Relaxed crystal structures

Ti4NbN4 (I4/m), relaxed in PBEsol:
{"group": "I4/m", "cell": {"a": 6.668, "c": 4.233}, "sites": [["Ti", "8h", 0.1904, 0.3951, 0], ["Nb", "2a", 0, 0, 0], ["N", "8h", 0.1025, 0.6952, 0]]}
